Relaxed structures: amorphous Si83Al17 oxynitride with 46% N

A learned potential made each cell by melting and quenching, and DFT then relaxed it at 0 K.

A cell of the glass, with its volume free (Al7N29O33Si33), relaxed in r2SCAN+rVV10:
102
Lattice="11.2595 0 0 0 11.2595 0 0 0 11.2595" pbc="T T T"
Si 5.982 8.71 0.119
O 0.845 7.628 0.214
O 7.567 8.857 0.409
Si 8.858 5.514 0.705
O 9.465 6.983 0.706
N 10.16 9.482 0.677
O 9.532 2.473 0.753
O 7.226 5.604 0.773
N 7.837 0.177 0.873
Si 10.757 7.872 1.1
O 0.512 3.748 1.249
Si 8.579 9.837 1.196
N 5.368 0.776 1.425
N 5.232 8.947 1.674
O 9.081 4.69 2.136
Si 6.953 0.982 2.185
Si 9.153 3.081 2.32
Si 3.717 8.555 2.314
Si 5.144 10.601 2.396
O 7.695 2.367 2.593
N 2.881 7.245 2.638
N 11.165 7.292 2.638
Si 0.635 3.567 2.832
O 8.553 9.412 2.808
N 3.574 10.152 2.958
Si 1.422 6.658 3.113
O 1.761 2.446 3.228
O 1.197 5.033 3.292
N 10.421 2.828 3.421
N 6.493 11.101 3.375
Al 10.428 6.631 4.211
Si 8.396 8.862 4.284
O 8.838 0.664 4.547
Si 3.045 10.452 4.52
O 8.948 7.442 4.58
O 1.684 9.591 4.704
Si 7.372 0.041 4.825
Si 2.067 2.073 4.752
O 0.966 7.017 4.779
N 3.276 0.902 4.9
Al 9.981 1.891 4.961
O 10.321 5.276 5.249
O 0.699 1.297 5.491
N 7.739 9.753 5.483
O 2.182 3.465 5.563
N 6.249 0.943 5.72
Si 1.282 8.333 5.686
N 4.184 10.026 5.748
Si 4.598 0.446 5.951
N 9.076 2.927 6.175
O 11.174 8.821 6.388
Si 10.003 4.355 6.47
N 2.493 7.967 6.788
Si 1.148 0.772 7.12
Si 1.733 3.703 7.132
Si 3.292 9.469 7.121
O 2.05 10.676 7.23
Al 7.826 9.478 7.343
Si 6.368 1.313 7.382
N 0.044 3.752 7.418
O 8.736 4.901 7.523
O 2.371 5.123 7.498
N 4.704 0.932 7.591
Si 8.256 3.248 7.659
O 7.644 0.237 7.829
N 10.897 0.927 7.844
N 2.149 2.073 7.757
N 7.109 7.938 7.815
N 6.609 2.92 7.93
O 4.5 6.515 7.914
Si 2.917 6.611 7.874
Si 10.657 8.671 7.946
O 9.998 7.208 8.007
Al 8.361 6.661 8.205
N 9.436 9.862 8.21
Si 9.346 0.377 8.379
N 4.252 9.281 8.457
Si 10.854 2.535 8.636
Al 5.469 7.799 8.572
Si 3.51 1.536 8.669
N 9.09 2.337 8.88
O 2.226 6.999 9.305
N 0.424 9.077 9.266
O 4.26 2.74 9.431
Si 5.852 3.057 9.544
O 3.228 0.325 9.725
O 7.906 6.014 9.716
Si 3.906 10.102 9.876
O 9.471 0.217 10.069
N 0.366 2.676 10.063
O 5.844 4.541 10.127
Si 1.599 8.216 10.161
Al 10.325 9.918 10.166
N 6.681 1.803 10.414
N 5.625 7.362 10.451
Si 6.556 5.936 10.575
N 5.493 10.221 10.593
Al 8.546 1.609 10.719
O 2.816 9.204 10.751
O 9.816 4.682 10.922
Si 6.162 0.402 11.214
Si 10.841 3.446 11.236

A cell of the glass, with its volume free (Al6N28O33Si33), relaxed in r2SCAN+rVV10:
100
Lattice="10.5674 0 0 0 10.5674 0 0 0 10.5674" pbc="T T T"
O 0.207 3.1 0.148
N 7.859 6.988 0.059
Si 4.024 1.818 0.194
O 2.496 5.598 0.186
Si 0.254 9.744 0.479
Al 9.858 1.748 0.641
Si 9.482 7.067 0.647
Si 6.63 6.224 1.03
N 8.244 2.521 1.142
O 9.884 8.558 1.126
Si 6.876 1.5 1.281
N 0.409 0.54 1.466
O 3.597 1.688 1.733
O 2.141 7.482 1.716
O 7.505 0.127 1.919
O 9.756 6.054 1.901
O 7.243 5.074 2.026
O 5.724 7.136 2.06
Si 7.648 3.55 2.323
N 6.203 2.445 2.712
Al 4.355 2.431 3.008
Si 0.497 0.437 3.126
Si 2.331 6.831 3.091
O 7.55 8.644 3.322
Si 8.145 10.154 3.372
Si 10.081 6.011 3.452
Si 5.089 7.374 3.553
O 0.25 1.967 3.675
O 4.333 8.857 3.681
N 9.809 9.966 3.691
N 3.757 6.231 3.754
N 1.817 10.05 3.788
N 8.309 3.219 3.865
N 0.185 4.592 4.124
N 0.925 6.961 4.084
O 8.805 6.567 4.246
O 4.225 0.942 4.292
Si 7.035 2.118 4.32
Si 3.399 10.031 4.292
Si 9.935 3.094 4.423
N 3.7 3.406 4.402
Al 0.503 8.882 4.485
N 7.41 0.518 4.642
Si 7.72 7.686 4.599
N 6.17 7.137 4.872
Si 3.798 4.977 5.036
Si 0.897 5.553 5.426
Si 4.288 2.201 5.467
N 5.975 2.556 5.614
O 8.199 8.582 5.87
N 2.449 5.359 6.039
O 3.216 9.89 6.009
O 0.873 0.908 6.07
N 9.711 2.853 6.122
N 5.184 5.067 6.068
O 0.285 8.69 6.188
Al 7.01 0.011 6.422
O 7.771 4.589 6.393
N 10.281 5.741 6.529
Si 5.609 6.705 6.469
O 5.757 9.36 6.514
Si 6.321 3.913 6.615
O 3.352 1.764 6.708
N 4.056 7.405 6.687
Si 2.267 0.524 6.774
Si 9.306 4.395 6.942
Si 9.449 8.814 6.935
Si 10.16 1.433 6.961
Si 4.373 8.981 7.245
N 9.025 0 7.299
Si 2.985 6.284 7.46
O 6.255 1.025 7.687
N 6.451 6.645 8.074
O 1.774 10.476 8.125
N 9.21 7.754 8.227
N 6.159 3.654 8.343
Al 10.453 6.301 8.341
O 1.699 6.815 8.326
O 0.031 1.966 8.409
N 3.933 5.356 8.539
N 9.598 4.516 8.604
O 1.694 3.958 8.759
N 4.03 9.17 8.805
Si 6.452 2.023 8.943
Si 5.598 5.267 8.901
Si 8.474 -0.001 8.978
Si 7.666 7.652 8.966
O 7.406 9.327 9.132
Si 0.196 3.438 9.16
O 8.004 1.53 9.296
Si 2.699 9.93 9.385
Si 2.922 4.532 9.656
O 3.079 0.817 9.996
O 9.697 0.011 10.062
O 0.066 6.607 10.175
O 3.78 3.331 10.284
N 1.583 9.043 10.298
N 5.752 1.613 10.527
O 5.725 5.452 10.51
Al 1.787 7.18 10.467

A cell of the glass, with its volume free (Al7N27O32Si31), relaxed in r2SCAN+rVV10:
97
Lattice="10.4612 0 0 0 10.4612 0 0 0 10.4612" pbc="T T T"
Si 8.012 9.887 0.011
N 1.996 9.172 0.056
N 8.312 1.067 0.341
Si 9.847 1.676 0.671
Si 0.416 9.368 0.739
O 2.229 6.38 0.836
O 4.537 7.974 1.02
O 7.029 9.13 1.142
O 0.326 0.451 1.209
Al 6.799 1.815 1.208
Si 2.579 4.824 1.224
Al 0.356 6.314 1.257
Si 7.418 5.242 1.382
Al 2.626 8.004 1.414
O 4.504 2.443 1.548
N 6.606 3.834 1.814
O 9.053 5.334 1.824
O 9.625 2.698 1.922
O 6.713 6.625 1.938
N 0.527 8.061 1.859
Si 6.057 8.118 1.94
N 1.067 4.772 2.258
Si 5.014 3.715 2.433
N 3.717 4.821 2.493
Si 9.964 4.113 2.553
O 7.028 1.104 2.801
N 2.724 8.315 3.244
Si 1.025 8.388 3.445
O 3.858 0.359 3.465
N 5.548 8.691 3.476
O 2.329 2.517 3.688
Al 2.377 4.262 3.723
O 0.575 9.926 3.7
Si 3.954 9.238 3.916
Si 3.687 1.821 4.089
N 4.936 3.019 4.053
N 9.715 4.251 4.182
Si 7.548 1.337 4.28
N 0.113 7.325 4.432
O 8.072 8.805 4.429
N 9.241 1.34 4.7
N 7.53 2.955 4.849
Al 0.251 5.597 4.812
Si 6.506 9.072 4.885
Si 10.426 0.217 4.97
Si 6.086 3.699 5.129
O 6.222 5.335 5.087
Si 9.197 3.034 5.225
N 6.463 0.359 5.333
Si 9.271 8.034 5.262
N 1.736 4.735 5.388
O 4.049 9.308 5.538
O 1.203 1.033 5.654
O 3.716 1.459 5.848
O 8.511 6.682 5.899
N 10.037 9.376 6.046
O 6.26 7.889 6.061
Si 6.888 6.356 6.187
Si 5.457 1.334 6.359
N 5.707 2.991 6.665
N 9.97 3.389 6.748
Si 2.293 1.233 6.802
Si 1.176 4.045 6.831
O 2.899 7.31 6.989
Al 3.543 8.878 7.116
O 3.959 4.857 7.364
Si 0.361 9.618 7.519
O 5.16 0.549 7.693
N 1.821 2.61 7.717
N 6.558 5.468 7.66
N 2.166 10.14 7.673
Si 5.34 4.156 7.862
Si 2.928 5.993 7.89
O 1.476 5.229 7.97
O 10.106 0.462 8.113
Al 10.207 2.178 8.129
O 0.358 8.167 8.212
O 8.395 7.181 8.515
Si 7.192 6.242 9.024
N 4.308 9.22 9.029
Si 5.667 0.018 9.146
O 7.107 9.755 9.088
O 5.161 3.485 9.316
O 3.63 6.55 9.284
Si 9.737 7.616 9.299
Si 2.798 10.148 9.43
Si 1.872 2.641 9.574
O 6.111 7.279 9.628
N 3.001 1.332 9.746
Si 4.604 7.7 9.814
N 0.198 2.517 9.865
O 10.285 6.367 10.094
O 7.567 5.255 10.22
N 5.597 1.151 10.338
Si 4.317 2.368 10.346
N 9.461 8.998 10.282
N 2.822 3.713 10.444

A cell of the glass, with its volume free (Al7N27O32Si31), relaxed in r2SCAN+rVV10:
97
Lattice="10.5565 0 0 0 10.5565 0 0 0 10.5565" pbc="T T T"
Al 0.09 4.723 0.075
N 8.84 5.058 0.114
Al 4.952 6.504 0.24
O 0.062 0.336 0.281
Si 4.379 3.558 0.454
Si 2.315 5.824 0.631
N 3.378 7.124 0.903
O 2.415 9.715 0.941
O 5.337 0.721 1.145
O 6.355 5.98 1.058
N 1.522 4.481 1.33
Si 7.87 5.498 1.479
Si 10.125 0.917 1.703
O 10.354 2.545 1.76
Si 2.847 8.423 1.811
O 8.523 0.583 1.897
N 4.519 3.33 2.115
O 7.772 4.022 2.184
Si 5.06 1.678 2.428
Si 0.768 3.629 2.535
O 8.426 6.581 2.568
O 1.561 8.001 2.691
O 0.429 0.218 2.819
N 4.056 8.518 3.085
O 6.534 9.741 3.104
Si 7.539 0.491 3.185
O 3.805 1.022 3.23
N 6.531 1.88 3.292
O 4.035 5.789 3.327
O 10.423 4.675 3.403
O 1.7 2.828 3.594
Si 7.29 3.428 3.584
Al 0.927 9.345 3.594
Si 4.585 4.302 3.653
Si 5.284 9.254 3.971
O 6.14 4.468 4.071
Si 3.922 7.168 4.132
Al 8.865 7.194 4.124
O 9.968 8.663 4.163
Si 3.309 0.428 4.67
N 8.368 0.409 4.651
N 8.562 3.323 4.733
O 2.142 9.93 4.693
Si 9.885 4.54 4.941
O 5.402 7.754 4.917
O 3.904 3.745 4.975
O 4.746 10.298 5.116
Si 1.347 2.561 5.154
N 7.839 8.373 5.25
O 2.872 7.006 5.335
Si 9.052 9.514 5.284
N 0.097 1.464 5.351
Si 8.926 1.834 5.421
N 9.347 6.045 5.479
O 2.801 1.686 5.68
N 0.679 3.961 5.877
Si 6.6 7.937 6.217
Al 3.965 2.983 6.546
N 10.075 9.701 6.659
Si 10.401 0.794 6.863
Si 3.075 6.805 6.937
N 8.821 1.493 7.099
Si 8.851 6.283 7.127
N 7.088 6.576 7.085
O 5.53 2.697 7.266
O 5.897 8.942 7.266
N 4.328 5.671 7.35
Al 0.521 4.499 7.612
O 3.442 8.232 7.607
N 1.733 6.124 7.822
N 2.728 3.251 7.91
N 9.259 4.838 7.933
O 0.917 1.177 7.959
Si 5.847 5.984 8.071
N 9.719 7.458 8.158
Si 9.916 9.155 8.284
Si 4.744 8.784 8.444
Al 3.137 4.891 8.543
Si 8.08 1.097 8.603
Si 6.139 3.032 8.74
Si 1.717 2.275 8.847
Si 0.768 7.252 8.912
N 6.484 4.721 8.969
O 8.925 10.267 8.978
O 6.591 0.569 9.06
N 7.792 2.677 9.227
Si 8.228 4.363 9.232
O 5.371 7.272 9.188
N 0.889 9.021 9.162
O 0.63 3.515 9.272
N 4.358 9.945 9.504
N 4.973 2.447 9.915
Si 5.256 0.662 10.04
O 2.233 1.225 9.977
N 3.734 4.958 10.323
N 0.973 6.3 10.271
Si 1.481 10.277 10.29

A cell of the glass, with its volume free (Al6N28O33Si33), relaxed in r2SCAN+rVV10:
100
Lattice="10.4765 0 0 0 10.4765 0 0 0 10.4765" pbc="T T T"
N 4.59 0.32 0.046
Si 6.674 4.902 0.329
N 7.304 6.529 0.338
Si 5.037 2.007 0.397
Si 5.319 9.287 0.436
Si 3.705 4.77 0.546
Si 9.867 1.722 0.565
Si 8.523 9.356 0.571
O 1.568 7.441 0.833
O 3.915 3.108 0.96
N 8.821 0.498 1.066
N 6.873 9.483 1.102
O 6.383 1.783 1.268
N 9.497 8.192 1.332
O 9.561 5.506 1.419
Si 8.517 6.697 1.517
N 4.28 8.63 1.671
Si 7.229 0.51 1.79
N 6.798 4.362 1.876
Si 0.607 8.201 1.881
O 10.116 2.603 1.987
O 1.529 4.564 2.039
N 3.826 5.671 2.094
Al 10.359 4.423 2.421
N 1.373 9.703 2.36
Si 3.105 9.6 2.521
Si 4.259 7.22 2.719
O 3.624 0.617 2.947
N 7.871 7.092 2.996
Si 2.701 4.775 3.071
O 7.015 0.297 3.378
Si 6.692 3.812 3.401
O 0.43 7.438 3.43
O 2.893 8.036 3.457
O 3.045 3.312 3.631
O 9.499 9.705 3.697
Al 9.904 2.404 3.833
N 5.536 2.533 3.818
Si 0.548 10.205 3.823
Si 3.929 2.001 3.898
Al 9.088 8.035 3.914
N 8.075 2.594 4.2
N 5.251 7.125 4.151
N 10.144 4.233 4.314
Si 6.926 6.589 4.273
N 0.755 1.285 4.391
Si 6.782 1.521 4.417
O 2.2 5.664 4.378
N 7.028 4.964 4.66
Si 1.695 7.366 4.717
O 4.64 9.515 5.127
O 1.027 9.295 5.186
Al 8.522 4.1 5.301
O 8.017 7.496 5.369
N 3.47 1.403 5.478
Si 4.469 7.929 5.485
Al 0.991 4.805 5.589
Si 1.741 1.669 5.789
O 0.555 6.712 5.809
O 2.918 7.59 5.813
N 6.357 1.015 5.966
O 1.565 3.223 6.047
Si 4.712 0.376 6.069
O 9.083 0.095 6.211
Si 0.081 9.875 6.6
O 5.213 7.668 6.893
Si 7.649 0.44 6.987
Al 8.343 8.109 7.026
N 1.03 0.728 7.154
N 8.594 4.108 7.168
N 10.132 8.435 7.348
O 5.832 4.707 7.399
O 1.334 5.328 7.379
N 7.128 9.389 7.437
Si 0.7 7.034 7.639
N 4.545 10.28 7.671
Si 7.35 5.05 7.885
Si 5.566 8.92 7.887
O 3.496 3.925 7.967
O 8.053 1.57 8.11
O 7.569 6.738 8.073
Si 2.036 4.33 8.499
Si 4.984 3.979 8.618
O 2.019 7.564 8.568
Si 1.236 1.471 8.718
O 1.016 3.081 8.662
Si 8.449 3.074 8.653
Si 4.293 0.891 8.93
O 2.783 1.335 8.964
O 0.009 6.451 9.129
N 5.227 2.34 9.165
N 7.43 4.242 9.382
Si 7.17 7.57 9.544
N 5.617 8.324 9.486
O 8.376 8.683 9.575
Si 1.476 6.666 9.877
O 9.327 2.794 9.985
N 2.329 5.175 9.995
O 0.511 0.938 10.099
N 5.083 4.979 10.055
